Relaxed crystal structures

La3SnO6 (R-3), relaxed in r2SCAN:
{"group": "R-3", "cell": {"a": 10.299, "c": 11.44}, "sites": [["La", "18f", 0.0394, 0.2662, 0.203], ["Sn", "3a", 0, 0, 0], ["Sn", "3b", 0, 0, 0.5], ["O", "18f", 0.0274, 0.1756, 0.8899], ["O", "18f", 0.0363, 0.2359, 0.4068]]}
